Relaxed point defects in Pb2MgO5 (Cmcm)

Each is one defect in a periodic cell, named by the atoms that it adds and removes. Nearby atoms may have rearranged, and its site needn't be the most stable one. Unless it was free, the lattice is the bulk crystal's, which may come from another functional.

Li in place of one Mg atom (LiMg9O50Pb20, atomic moments summing to 0.9 μB), loosely relaxed in r2SCAN:
80
Lattice="0 0 -10.4585 0 10.8121 0 10.2932 5.4061 0" pbc="T T T"
Pb 0.002 1.523 -9.718
O 2.063 2.169 -9.668
Pb 2.062 6.872 -9.719
Pb 6.178 6.859 -9.738
O 0.001 7.576 -9.724
O 4.136 7.568 -9.711
O 8.233 7.572 -9.667
Pb 4.115 12.267 -9.737
Pb 8.232 12.277 -9.716
O 6.158 12.975 -9.713
O 2.044 4.818 -9.23
O 6.138 4.815 -9.224
O 4.143 10.221 -9.226
O 8.228 10.221 -9.231
O 10.286 15.71 -9.137
O 0 2.643 -7.845
O 4.12 2.572 -7.845
Mg 2.075 3.382 -7.845
Mg 6.162 3.358 -7.845
O 2.158 7.932 -7.846
O 6.174 7.977 -7.846
Li 0.006 8.712 -7.844
Mg 4.133 8.765 -7.846
Mg 8.216 8.786 -7.845
O 8.133 13.336 -7.846
O 10.285 15.707 -6.555
O 2.059 4.818 -6.46
O 6.144 4.816 -6.466
O 4.146 10.222 -6.466
O 8.238 10.223 -6.461
Pb 0.001 1.52 -5.972
O 2.063 2.168 -6.024
Pb 2.06 6.873 -5.973
Pb 6.177 6.86 -5.954
O -0.001 7.574 -5.967
O 4.135 7.568 -5.98
O 8.231 7.572 -6.025
Pb 4.116 12.267 -5.953
Pb 8.23 12.277 -5.974
O 6.158 12.974 -5.979
Pb 6.165 3.94 -4.503
Pb 2.061 3.957 -4.497
Pb 0.001 9.301 -4.546
Pb 4.13 9.348 -4.503
Pb 8.231 9.364 -4.498
O -0.001 3.228 -4.435
O 4.104 3.246 -4.414
O 2.06 8.668 -4.45
O 6.189 8.651 -4.416
O 8.235 14.071 -4.449
O 0.002 0.533 -4.032
O 2.059 6.005 -4
O 6.207 5.986 -3.992
O 4.089 11.393 -3.992
O 8.233 11.411 -3.999
Mg 0 2.025 -2.617
O 2.032 2.819 -2.616
Mg 6.183 7.439 -2.617
Mg 2.052 7.455 -2.617
O 0.001 8.238 -2.616
O 4.111 8.229 -2.617
O 8.26 8.222 -2.617
Mg 4.109 12.846 -2.616
Mg 8.243 12.86 -2.616
O 6.182 13.635 -2.615
O 0.005 0.533 -1.198
O 2.07 6.006 -1.234
O 6.212 5.987 -1.242
O 4.095 11.394 -1.242
O 8.241 11.411 -1.233
O 4.103 3.245 -0.816
O 10.291 8.633 -0.8
O 2.059 8.667 -0.783
O 6.187 8.65 -0.818
O 8.234 14.071 -0.782
Pb 6.164 3.942 -0.729
Pb 2.06 3.958 -0.736
Pb 0 9.301 -0.688
Pb 4.129 9.348 -0.731
Pb 8.23 9.362 -0.736

Li in place of one Mg atom (LiMg9O50Pb20, charge +2, atomic moments summing to 0.8 μB), loosely relaxed in r2SCAN:
80
Lattice="0 0 -10.4585 0 10.8121 0 10.2932 5.4061 0" pbc="T T T"
Pb 0.004 1.669 -9.721
O 2.067 2.167 -9.651
Pb 2.077 6.865 -9.729
Pb 6.158 6.865 -9.728
O 4.119 7.592 -9.699
Pb 4.134 12.269 -9.734
Pb 8.21 12.261 -9.731
O 6.173 12.996 -9.704
O 10.288 13.042 -9.734
O 8.231 7.558 -9.645
O 2.031 4.816 -9.249
O 6.191 4.824 -9.226
O 4.09 10.23 -9.22
O 8.253 10.214 -9.248
O 0.092 10.42 -8.486
O 8.188 13.319 -7.852
Li 10.289 13.774 -7.85
O 4.127 2.587 -7.848
Mg 2.119 3.407 -7.847
Mg 6.172 3.372 -7.849
O 2.1 7.913 -7.845
O 6.165 7.994 -7.845
O 10.291 8.148 -7.846
Mg 4.116 8.778 -7.844
Mg 8.171 8.81 -7.844
O 10.182 15.833 -7.19
O 6.196 4.826 -6.473
O 4.088 10.231 -6.467
O 2.028 4.813 -6.443
O 8.249 10.222 -6.444
O 2.06 2.157 -6.048
Pb 2.079 6.862 -5.963
Pb 6.157 6.864 -5.961
Pb 10.287 7.078 -5.967
O -0.001 7.637 -5.962
O 4.119 7.59 -5.993
O 8.224 7.571 -6.039
Pb 4.133 12.273 -5.964
Pb 8.212 12.271 -5.968
O 6.173 12.999 -5.994
Pb 2.078 3.963 -4.477
Pb 6.15 3.962 -4.507
Pb 4.138 9.365 -4.5
Pb 8.212 9.369 -4.479
O -0.001 3.227 -4.387
O 4.101 3.241 -4.44
O 6.187 8.647 -4.432
O 2.068 8.679 -4.436
Pb 0.001 9.198 -4.442
O 8.225 14.087 -4.438
O 0 0.464 -4.192
O 2.085 6.009 -3.998
O 6.161 5.999 -3.997
O 4.135 11.406 -4.001
O 8.221 11.415 -4.001
Mg -0.001 1.985 -2.616
O 2.048 2.792 -2.618
Mg 2.126 7.433 -2.617
Mg 6.16 7.436 -2.615
O 0.001 8.095 -2.619
O 4.118 8.242 -2.614
O 8.243 8.201 -2.615
Mg 4.13 12.842 -2.62
Mg 8.166 12.838 -2.619
O 6.172 13.648 -2.621
O 2.078 6.009 -1.237
O 6.165 6 -1.234
O 4.133 11.406 -1.238
O 8.217 11.414 -1.241
O 0.004 0.462 -1.038
O -0.001 3.222 -0.844
O 4.1 3.241 -0.8
Pb 2.078 3.964 -0.757
O 6.19 8.646 -0.795
O 2.068 8.679 -0.795
Pb 0 9.195 -0.795
Pb 8.216 9.369 -0.754
O 8.223 14.084 -0.802
Pb 6.149 3.959 -0.735
Pb 4.14 9.369 -0.729

Li in place of one Mg atom (LiMg19O100Pb40, charge -1), loosely relaxed in r2SCAN:
160
Lattice="8.2346 0 10.4585 -8.2346 -10.8121 0 4.1173 -10.8121 -10.4585" pbc="T T T"
O -2.059 -19.476 -9.663
O 4.12 -11.404 -9.222
O -4.117 -19.046 -7.843
Mg -2.059 -18.262 -7.844
O 2.064 -13.642 -7.842
Mg 0.004 -12.869 -7.843
Mg 4.116 -12.855 -7.84
O -2.058 -16.817 -6.465
O 2.065 -16.808 -6.461
O 0.021 -11.406 -6.465
O 4.121 -11.408 -6.457
Pb 0.001 -20.166 -5.955
O -2.057 -19.475 -6.024
Pb -2.07 -14.752 -5.974
O 0.017 -14.066 -5.996
O 4.12 -14.062 -6.018
Pb 0.001 -9.359 -5.956
Pb 4.117 -9.357 -5.956
O 2.059 -8.662 -6.024
Pb 2.063 -14.756 -5.947
Pb -2.058 -17.677 -4.505
Pb 2.062 -17.685 -4.498
Pb 0 -12.284 -4.499
Pb 4.118 -12.275 -4.484
Pb 2.054 -6.866 -4.504
O 0.003 -18.382 -4.436
O -2.049 -12.97 -4.432
O 2.065 -12.973 -4.424
O 6.178 -12.975 -4.432
O -0.003 -7.57 -4.434
O 4.117 -7.567 -4.437
O -2.032 -15.632 -4.002
O 2.077 -15.637 -3.983
O 0.008 -10.231 -3.993
O 4.124 -10.222 -3.996
O 8.236 -10.229 -3.992
O 2.033 -4.821 -4
Mg 0 -19.589 -2.613
O 2.059 -18.806 -2.612
Mg -6.175 -14.182 -2.624
Mg -2.062 -14.181 -2.626
Mg 2.064 -14.18 -2.602
Mg 6.176 -14.181 -2.604
O -4.121 -13.395 -2.623
O 0.001 -13.408 -2.614
O 4.122 -13.394 -2.606
O 8.239 -13.405 -2.62
Mg 0.002 -8.78 -2.615
Mg 4.118 -8.776 -2.614
O -2.059 -7.997 -2.614
O 2.059 -7.991 -2.617
O 6.178 -7.991 -2.619
O 4.119 -10.231 -1.252
O -2.075 -15.638 -1.246
O 2.038 -15.633 -1.227
O 6.203 -15.633 -1.229
O -4.12 -10.223 -1.232
O -0.005 -10.23 -1.236
O 8.243 -10.231 -1.237
O -2.045 -4.827 -1.238
O 2.059 -4.823 -1.24
O -0.001 -18.381 -0.794
O 4.118 -18.381 -0.791
O -6.178 -12.976 -0.795
O -2.064 -12.972 -0.804
O 2.049 -12.97 -0.795
O 6.192 -12.97 -0.798
O -4.113 -7.57 -0.791
O 0.001 -7.568 -0.795
O 4.117 -7.565 -0.793
Pb 2.056 -17.678 -0.723
Pb 6.178 -17.678 -0.724
Pb -4.118 -12.276 -0.745
Pb 0.001 -12.284 -0.73
Pb 4.119 -12.279 -0.691
Pb 8.237 -12.282 -0.726
Pb -2.055 -6.875 -0.727
Pb 2.061 -6.873 -0.726
Pb 6.174 -6.873 -0.727
Pb -0.001 -1.467 -0.729
Pb 4.116 -20.166 0.725
Pb -2.062 -14.756 0.718
Pb 2.071 -14.752 0.746
Pb 6.164 -14.753 0.745
O 4.119 -14.088 0.7
Pb -4.117 -9.358 0.729
Pb 0.001 -9.358 0.728
Pb 4.118 -9.365 0.728
Pb 8.234 -9.357 0.727
Pb -2.056 -3.947 0.725
Pb 2.059 -3.945 0.724
O -0.017 -14.064 0.764
O 8.251 -14.065 0.767
O -2.059 -8.658 0.795
O 10.294 -8.663 0.793
O 2.052 -8.648 0.789
O 6.182 -8.649 0.789
O 0.002 -3.251 0.794
O 4.113 -3.25 0.788
O 2.059 -16.816 1.238
O 6.176 -16.817 1.236
O -4.122 -11.409 1.23
O -0.023 -11.405 1.237
O 4.119 -11.385 1.242
O 8.257 -11.404 1.239
O -2.051 -5.998 1.237
O 2.055 -5.992 1.237
O 6.17 -5.992 1.235
O 1.967 -13.69 2.616
O 6.266 -13.688 2.614
O -2.064 -13.641 2.614
Mg -0.005 -12.869 2.614
Li 4.125 -12.79 2.612
O -4.114 -8.231 2.615
O 0.001 -8.231 2.615
O 4.116 -8.219 2.615
O 8.232 -8.232 2.615
Mg 10.29 -7.451 2.615
Mg -2.055 -7.447 2.617
Mg 2.063 -7.447 2.615
Mg 6.169 -7.447 2.612
O 2.059 -2.824 2.615
Mg 4.119 -2.044 2.612
O 2.057 -16.816 3.994
O -4.12 -11.404 3.993
O -0.025 -11.403 3.991
O 4.11 -11.386 3.988
O 2.054 -5.991 3.993
O 6.169 -5.995 3.991
O -2.059 -8.657 4.436
O 6.182 -8.651 4.437
O 2.051 -8.647 4.439
O 4.115 -3.251 4.435
Pb 2.071 -14.753 4.485
O -0.016 -14.064 4.463
O 4.117 -14.09 4.53
Pb 0.001 -9.357 4.502
Pb 4.117 -9.367 4.5
Pb 2.057 -3.945 4.506
Pb 6.174 -3.948 4.505
Pb 4.115 -12.281 5.921
O 2.043 -12.971 6.029
Pb -0.001 -12.283 5.956
O 0.001 -7.568 6.027
O 4.116 -7.566 6.024
Pb 2.061 -6.873 5.956
Pb 6.173 -6.877 5.953
O 6.172 -2.161 6.029
Pb 4.119 -1.467 5.959
O -0.006 -10.23 6.466
O 4.117 -10.232 6.48
O 2.06 -4.823 6.47
O 6.164 -4.829 6.468
Mg 0.001 -8.776 7.845
Mg 4.116 -8.778 7.843
O 2.058 -7.991 7.847
Mg 6.176 -3.374 7.844
O 8.23 -2.593 7.85
O 0.003 -10.229 9.221
O 6.181 -2.161 9.661

Ti in place of one Pb atom (Mg10O50Pb19Ti), loosely relaxed in r2SCAN:
80
Lattice="0 0 -10.4585 0 10.8121 0 10.2932 5.4061 0" pbc="T T T"
Ti 0.003 1.487 -9.714
O 1.916 2.082 -9.694
Pb 2.055 6.884 -9.742
Pb 6.251 6.86 -9.746
O 4.142 7.547 -9.681
O 8.377 7.488 -9.69
O 0.001 7.714 -9.667
Pb 4.042 12.267 -9.744
Pb 8.24 12.289 -9.737
O 6.154 12.953 -9.682
O 2.005 4.818 -9.219
O 6.16 4.815 -9.22
O 4.128 10.221 -9.221
O 8.275 10.223 -9.217
O 0.004 10.534 -9.185
O -0.001 2.455 -7.916
O 4.062 2.567 -7.873
Mg 1.982 3.332 -7.861
Mg 6.152 3.355 -7.857
O 2.066 8.005 -7.859
O 6.232 7.972 -7.874
Mg 8.306 8.736 -7.861
Mg 4.143 8.762 -7.858
Mg 0 8.866 -7.877
O 8.227 13.41 -7.858
O 2.015 4.811 -6.479
O 6.159 4.807 -6.471
O 4.131 10.215 -6.471
O 8.276 10.216 -6.478
O 10.286 15.622 -6.444
O 4.131 7.556 -6.051
Pb 0 1.451 -5.963
O 2.047 2.157 -6.023
Pb 2.057 6.864 -5.972
Pb 6.188 6.857 -5.969
O 0 7.572 -6.032
O 8.245 7.562 -6.022
Pb 4.102 12.264 -5.966
Pb 8.235 12.267 -5.973
O 6.161 12.96 -6.048
Pb 2.049 3.949 -4.508
Pb 6.167 3.933 -4.505
Pb 0 9.34 -4.498
Pb 4.126 9.341 -4.507
Pb 8.244 9.354 -4.509
O 0 3.231 -4.442
O 4.109 3.237 -4.443
O 2.07 8.643 -4.445
O 6.184 8.643 -4.445
O 8.224 14.046 -4.444
O 0.005 0.574 -3.975
O 2.073 5.998 -4.002
O 6.192 5.985 -4.001
O 4.104 11.392 -3.999
O 8.223 11.403 -4
Mg 0 2.015 -2.586
O 2.039 2.837 -2.616
Mg 6.2 7.438 -2.618
Mg 2.05 7.453 -2.613
O 4.134 8.228 -2.603
O 8.252 8.242 -2.616
O 0.001 8.261 -2.608
Mg 4.092 12.844 -2.616
Mg 8.246 12.857 -2.611
O 6.159 13.631 -2.601
O 2.003 5.996 -1.233
O 6.212 5.981 -1.244
O 4.088 11.389 -1.241
O 8.302 11.401 -1.23
O 10.29 6.084 -1.095
O 4.071 3.238 -0.769
O 6.22 8.642 -0.771
O 2.054 8.684 -0.783
O 8.238 14.09 -0.783
O -0.001 3.154 -0.709
Pb 2.009 3.933 -0.714
Pb 6.153 3.932 -0.715
Pb 4.14 9.338 -0.716
Pb 8.284 9.337 -0.711
Pb 0 9.445 -0.722

Ti in place of one Pb atom (Mg10O50Pb19Ti, charge +2), loosely relaxed in r2SCAN:
80
Lattice="0 0 -10.4585 0 10.8121 0 10.2932 5.4061 0" pbc="T T T"
Ti 10.049 6.728 -9.859
Pb 6.189 6.854 -9.752
Pb 2.061 6.883 -9.716
O 4.123 7.564 -9.702
O 0.016 7.672 -9.658
Pb 4.197 12.23 -9.696
Pb 8.27 12.294 -9.749
O 6.205 12.966 -9.688
O 8.322 7.489 -9.579
O 2.05 4.776 -9.254
O 8.259 10.227 -9.258
O 1.576 1.869 -9.217
O 6.109 4.815 -9.229
O 4.235 10.204 -9.212
O 10.02 15.822 -9.25
O 0.493 2.35 -8.269
O 4.101 2.563 -7.888
O 2.074 8.016 -7.857
O 6.143 7.982 -7.862
Mg 7.993 8.86 -7.885
O 8.229 13.408 -7.857
Mg 10.25 14.258 -7.879
Mg 6.205 3.375 -7.848
Mg 2.25 3.481 -7.782
Mg 4.121 8.761 -7.831
O 6.131 4.821 -6.472
O 2.059 4.886 -6.455
O 0.063 10.239 -6.464
O 4.138 10.238 -6.463
O 8.255 10.251 -6.496
O 8.382 7.589 -6.241
O 2.069 2.216 -6.024
Pb 6.227 6.856 -5.978
O 4.143 7.571 -6.004
Pb 8.23 12.296 -5.961
O 6.158 12.989 -6.035
O 10.288 13.015 -6.023
Pb 0.073 1.432 -5.912
Pb 2.063 6.93 -5.937
Pb 4.129 12.262 -5.915
O 0.018 3.228 -4.463
Pb 6.16 3.949 -4.494
Pb 2.061 3.999 -4.496
O 6.25 8.621 -4.508
Pb 4.158 9.334 -4.508
Pb 8.281 9.373 -4.535
Pb 10.29 14.738 -4.5
O 4.099 3.242 -4.439
O 2.079 8.672 -4.425
O 8.208 14.055 -4.423
O 0.009 0.556 -3.962
O 2.062 6.023 -3.975
O 6.316 5.997 -4.014
O 4.132 11.376 -3.958
O 8.225 11.404 -4.008
Mg 0.007 2.007 -2.601
O 2.039 2.859 -2.614
Mg 6.237 7.436 -2.627
Mg 2.057 7.478 -2.61
O 0.003 8.224 -2.628
O 4.18 8.232 -2.611
O 8.274 8.25 -2.628
Mg 4.058 12.836 -2.591
Mg 8.236 12.854 -2.623
O 6.086 13.641 -2.57
O 0.01 0.611 -1.157
O 1.977 6.036 -1.222
O 6.208 5.98 -1.248
O 3.954 11.401 -1.185
O 8.329 11.416 -1.245
Pb 1.961 3.999 -0.769
O 6.239 8.639 -0.761
O 2.057 8.69 -0.78
Pb 8.291 9.371 -0.757
O 8.227 14.073 -0.81
Pb 10.282 14.755 -0.758
O 0 3.102 -0.721
Pb 6.139 3.934 -0.716
Pb 4.142 9.334 -0.728
O 3.981 3.182 -0.637

Ti in place of one Pb atom (Mg10O50Pb19Ti, charge +4), loosely relaxed in r2SCAN:
80
Lattice="0 0 -10.4585 0 10.8121 0 10.2932 5.4061 0" pbc="T T T"
Pb 6.148 6.85 -9.703
O 4.081 7.561 -9.708
Pb 4.253 12.208 -9.744
Pb 8.245 12.267 -9.69
Pb 2.052 6.826 -9.628
O 0.012 7.649 -9.601
O 6.214 12.994 -9.595
Ti 10.034 6.95 -9.546
O 8.278 7.476 -9.462
O 10.001 15.891 -9.443
O 1.918 4.669 -9.29
O 5.959 4.807 -9.235
O 3.9 10.202 -9.249
O 8.271 10.182 -9.24
O 0.409 2.275 -8.068
O 3.872 2.475 -7.958
Mg 6.226 3.426 -7.836
O 2.05 8.004 -7.831
O 6.081 8.004 -7.847
Mg 4.066 8.787 -7.82
Mg 7.96 8.858 -7.82
O 8.245 13.45 -7.846
Mg 10.235 14.279 -7.838
Mg 2.082 3.448 -7.728
O 2.085 4.948 -6.482
O 6.163 4.869 -6.469
O 4.192 10.25 -6.464
O 8.189 10.324 -6.509
O 0.003 10.317 -6.442
O 8.282 7.641 -6.145
O 6.1 13.042 -6.089
O 4.1 7.618 -5.953
O 10.262 13.078 -6.001
O 2.035 2.255 -5.923
Pb 6.169 6.892 -5.937
Pb 10.291 6.916 -5.891
Pb 2.02 6.969 -5.885
Pb 4.085 12.271 -5.948
Pb 8.19 12.358 -5.941
Pb 8.213 9.429 -4.555
Pb 2.09 4.026 -4.535
Pb 6.138 3.981 -4.5
O 10.265 8.718 -4.495
Pb 4.131 9.365 -4.49
Pb 10.257 14.799 -4.481
O 4.102 3.244 -4.395
O 6.225 8.64 -4.42
O 2.033 8.703 -4.397
O 8.186 14.083 -4.421
O 6.211 6.012 -3.982
O 4.014 11.396 -3.979
O 8.15 11.439 -3.996
O 2.006 6.022 -3.944
O 10.251 6.01 -3.843
Mg 10.27 7.63 -2.72
O 1.949 2.923 -2.62
Mg 6.203 7.432 -2.593
Mg 2.048 7.504 -2.612
O 4.14 8.225 -2.598
O 8.318 8.317 -2.577
Mg 4.162 12.804 -2.595
Mg 8.18 12.852 -2.596
O 6.121 13.67 -2.566
O 10.253 13.672 -2.599
O 6.319 5.993 -1.203
O 1.982 6.093 -1.17
O 1.546 11.081 -1.176
O 4.491 11.353 -1.223
O 8.401 11.41 -1.193
Pb 2.007 4.024 -0.826
O 2.033 8.722 -0.793
O 8.185 14.044 -0.768
O 3.972 3.134 -0.708
Pb 6.12 3.953 -0.721
O 6.232 8.607 -0.718
Pb 4.157 9.322 -0.742
Pb 8.252 9.361 -0.725
Pb 10.227 14.632 -0.691
O 0.027 2.772 -0.631
O 1.641 1.038 -0.14

Ti in place of one Pb atom (Mg10O50Pb19Ti, charge +1, atomic moments summing to 0.9 μB), loosely relaxed in r2SCAN:
80
Lattice="0 0 -10.4585 0 10.8121 0 10.2932 5.4061 0" pbc="T T T"
Ti 0.002 1.671 -9.689
O 1.919 2.134 -9.699
Pb 2.078 6.884 -9.73
Pb 6.248 6.871 -9.745
O 8.375 7.54 -9.694
O 4.144 7.56 -9.683
O 0.001 7.722 -9.662
Pb 4.045 12.279 -9.742
Pb 8.215 12.292 -9.731
O 6.15 12.968 -9.683
O 2 4.823 -9.228
O 6.174 4.824 -9.226
O 4.121 10.229 -9.229
O 8.273 10.229 -9.231
O 0.003 10.617 -9.181
O 0.002 2.462 -7.918
O 4.057 2.571 -7.872
Mg 2.023 3.35 -7.856
Mg 6.154 3.366 -7.858
O 2.057 7.999 -7.856
O 6.234 7.977 -7.873
Mg 4.141 8.77 -7.86
Mg 8.265 8.755 -7.86
O 8.235 13.403 -7.855
Mg -0.001 8.785 -7.847
O 2.003 4.809 -6.472
O 6.15 4.81 -6.471
O 4.133 10.216 -6.474
O 8.294 10.214 -6.475
O 10.285 15.657 -6.506
O 4.133 7.561 -6.055
O 6.159 12.965 -6.054
O 2.037 2.154 -6.029
Pb 2.072 6.859 -5.969
Pb 6.187 6.858 -5.969
O 8.257 7.562 -6.031
Pb 4.105 12.26 -5.967
Pb 8.219 12.263 -5.968
O 10.292 12.977 -6.031
Pb 0 1.463 -5.927
Pb 2.051 3.937 -4.504
Pb 6.163 3.932 -4.509
O 2.066 8.64 -4.457
Pb 0 9.312 -4.533
Pb 4.13 9.341 -4.511
Pb 8.242 9.346 -4.505
O 8.227 14.043 -4.455
O -0.001 3.207 -4.421
O 4.103 3.227 -4.444
O 6.189 8.636 -4.447
O 2.09 5.985 -4.001
O 6.199 5.982 -4.004
O 4.104 11.388 -4
O 8.202 11.391 -4
O 0.006 0.526 -3.937
Mg 0.001 2.011 -2.571
O 2.031 2.82 -2.607
Mg 2.071 7.44 -2.625
Mg 6.195 7.433 -2.623
O 0.001 8.217 -2.633
O 4.128 8.229 -2.609
O 8.262 8.224 -2.609
Mg 4.098 12.839 -2.62
Mg 8.223 12.845 -2.624
O 6.163 13.635 -2.605
O 2.002 6.003 -1.228
O 6.225 5.99 -1.24
O 4.07 11.396 -1.237
O 8.309 11.407 -1.227
O 0 0.585 -0.936
O 4.083 3.24 -0.775
O 6.209 8.644 -0.78
O 2.054 8.674 -0.791
O 8.238 14.08 -0.792
Pb 10.292 14.719 -0.761
O 0 3.138 -0.728
Pb 2.036 3.943 -0.729
Pb 6.154 3.941 -0.722
Pb 4.14 9.345 -0.724
Pb 8.259 9.346 -0.731

Ti in place of one Pb atom (Mg10O50Pb19Ti, charge +3, atomic moments summing to 0.9 μB), loosely relaxed in r2SCAN:
80
Lattice="0 0 -10.4585 0 10.8121 0 10.2932 5.4061 0" pbc="T T T"
Ti 9.95 6.655 -9.967
Pb 2.053 6.876 -9.683
Pb 6.176 6.868 -9.733
O 4.104 7.568 -9.692
Pb 4.253 12.23 -9.731
Pb 8.268 12.282 -9.722
O 6.228 12.998 -9.67
O 1.709 1.586 -9.638
O 0.008 7.65 -9.633
O 8.345 7.474 -9.506
O 2.072 4.743 -9.271
O 6.132 4.826 -9.232
O 4.27 10.207 -9.213
O 8.35 10.211 -9.233
O 10.063 15.819 -9.237
O 1.059 2.21 -8.634
O 4.091 2.547 -7.905
Mg 7.955 8.875 -7.855
Mg 10.253 14.272 -7.856
Mg 6.219 3.393 -7.843
O 2.064 8.017 -7.843
O 6.123 7.99 -7.842
Mg 4.103 8.777 -7.823
O 8.239 13.415 -7.841
Mg 2.395 3.593 -7.724
O 6.05 4.839 -6.474
O 4.061 10.246 -6.457
O 8.16 10.273 -6.474
O 1.972 4.94 -6.434
O 0.003 10.267 -6.428
O 8.384 7.611 -6.235
O 1.99 2.257 -6.084
Pb 6.215 6.866 -5.963
O 4.139 7.598 -5.982
O 6.145 13.004 -6.042
O 10.287 13.04 -6.014
Pb 2.063 6.968 -5.895
Pb 4.106 12.268 -5.937
Pb 8.22 12.319 -5.944
Pb 0.026 1.436 -5.789
O 4.062 3.234 -4.487
Pb 2.034 4.012 -4.491
Pb 6.139 3.956 -4.507
O 6.242 8.623 -4.49
Pb 4.148 9.351 -4.492
Pb 8.251 9.401 -4.515
Pb 10.272 14.728 -4.472
O 2.073 8.679 -4.395
O 10.284 8.65 -4.399
O 8.188 14.064 -4.42
O 6.346 5.996 -4.009
O 4.144 11.392 -3.975
O 8.274 11.421 -3.993
O 0.079 0.54 -3.888
O 2.122 6.018 -3.946
O 2.037 2.851 -2.617
Mg 6.239 7.437 -2.613
Mg 10.262 7.427 -2.568
Mg 2.063 7.486 -2.599
O 4.181 8.238 -2.595
O 8.263 8.273 -2.603
Mg 4.067 12.833 -2.599
Mg 8.215 12.852 -2.611
O 10.287 13.595 -2.63
O 6.079 13.658 -2.588
O 6.185 5.996 -1.236
O 9.975 5.954 -1.211
O 1.944 6.062 -1.198
O 3.987 11.385 -1.207
O 8.258 11.414 -1.221
Pb 1.997 4.021 -0.814
O 2.046 8.709 -0.776
O 8.226 14.057 -0.806
Pb 10.276 14.691 -0.755
O 0.03 3.069 -0.692
O 4.008 3.19 -0.669
Pb 6.154 3.955 -0.731
O 6.257 8.632 -0.712
Pb 4.148 9.33 -0.72
Pb 8.303 9.376 -0.733

Sn in place of one Pb atom (Mg10O50Pb19Sn), loosely relaxed in r2SCAN:
80
Lattice="0 0 -10.4585 0 10.8121 0 10.2932 5.4061 0" pbc="T T T"
Sn -0.001 1.504 -9.755
O 1.999 2.113 -9.689
Pb 2.055 6.871 -9.735
Pb 6.207 6.861 -9.737
O 8.296 7.52 -9.683
O 0 7.622 -9.663
O 4.128 7.555 -9.672
Pb 4.088 12.265 -9.741
Pb 8.237 12.275 -9.737
O 6.167 12.959 -9.675
O 2.047 4.816 -9.219
O 6.158 4.813 -9.225
O 4.124 10.219 -9.223
O 8.234 10.221 -9.216
O 10.292 15.759 -9.204
O 0.003 2.515 -7.905
O 4.093 2.57 -7.86
Mg 2.025 3.35 -7.854
Mg 6.163 3.36 -7.853
O 2.065 7.997 -7.852
O 6.2 7.979 -7.856
Mg 0 8.825 -7.868
Mg 8.258 8.757 -7.851
O 8.228 13.403 -7.855
Mg 4.13 8.767 -7.85
O 2.034 4.818 -6.472
O 6.166 4.812 -6.472
O 4.125 10.22 -6.468
O 8.255 10.224 -6.469
O 10.29 15.624 -6.455
Pb -0.001 1.451 -5.97
O 2.048 2.162 -6.026
Pb 2.055 6.87 -5.966
Pb 6.184 6.859 -5.96
O 0 7.576 -6.029
O 4.124 7.561 -6.032
O 8.244 7.567 -6.027
Pb 4.107 12.269 -5.962
Pb 8.237 12.28 -5.968
O 6.168 12.968 -6.032
Pb 2.054 3.948 -4.506
Pb 6.172 3.941 -4.506
Pb 4.122 9.345 -4.503
Pb -0.001 9.355 -4.494
Pb 8.24 9.351 -4.503
O 0 3.24 -4.445
O 4.11 3.242 -4.439
O 2.062 8.649 -4.44
O 6.183 8.646 -4.439
O 8.23 14.055 -4.44
O 0.002 0.589 -3.99
O 2.058 5.997 -3.999
O 6.19 5.989 -3.995
O 4.107 11.395 -3.998
O 8.239 11.403 -4.001
Mg 0.002 2.03 -2.609
O 2.041 2.836 -2.61
Mg 6.189 7.439 -2.613
Mg 2.05 7.453 -2.613
O 4.125 8.226 -2.611
O 8.249 8.242 -2.607
O 0.001 8.261 -2.601
Mg 4.105 12.845 -2.617
Mg 8.245 12.858 -2.614
O 6.169 13.631 -2.615
O 0.002 0.645 -1.174
O 2.037 5.996 -1.237
O 6.19 5.982 -1.239
O 4.115 11.39 -1.243
O 8.268 11.401 -1.238
O 4.098 3.236 -0.785
O 6.193 8.641 -0.781
O 2.057 8.664 -0.785
O 8.237 14.07 -0.786
Pb 2.046 3.945 -0.719
Pb 6.167 3.931 -0.725
O 10.292 8.622 -0.71
Pb 4.127 9.343 -0.724
Pb 0.001 9.406 -0.707
Pb 8.246 9.352 -0.717
